Relaxed crystal structures

CeNi5 (P6/mmm), relaxed in r2SCAN:
{"group": "P6/mmm", "cell": {"a": 4.846, "c": 3.949}, "sites": [["Ce", "1a", 0, 0, 0], ["Ni", "2c", "1/3", "2/3", 0], ["Ni", "3g", 0.5, 0, 0.5]]}

ScNi5 (P6/mmm), relaxed in r2SCAN:
{"group": "P6/mmm", "cell": {"a": 4.701, "c": 3.916}, "sites": [["Sc", "1a", 0, 0, 0], ["Ni", "2c", "1/3", "2/3", 0], ["Ni", "3g", 0.5, 0, 0.5]]}

ScCo3C2 (P6/mmm), relaxed in r2SCAN:
{"group": "P6/mmm", "cell": {"a": 4.781, "c": 2.887}, "sites": [["Sc", "1a", 0, 0, 0], ["C", "2c", "1/3", "2/3", 0], ["Co", "3g", 0.5, 0, 0.5]]}

ScFe3C2 (P6/mmm), relaxed in r2SCAN:
{"group": "P6/mmm", "cell": {"a": 4.877, "c": 2.848}, "sites": [["Sc", "1a", 0, 0, 0], ["C", "2c", "1/3", "2/3", 0], ["Fe", "3g", 0.5, 0, 0.5]]}
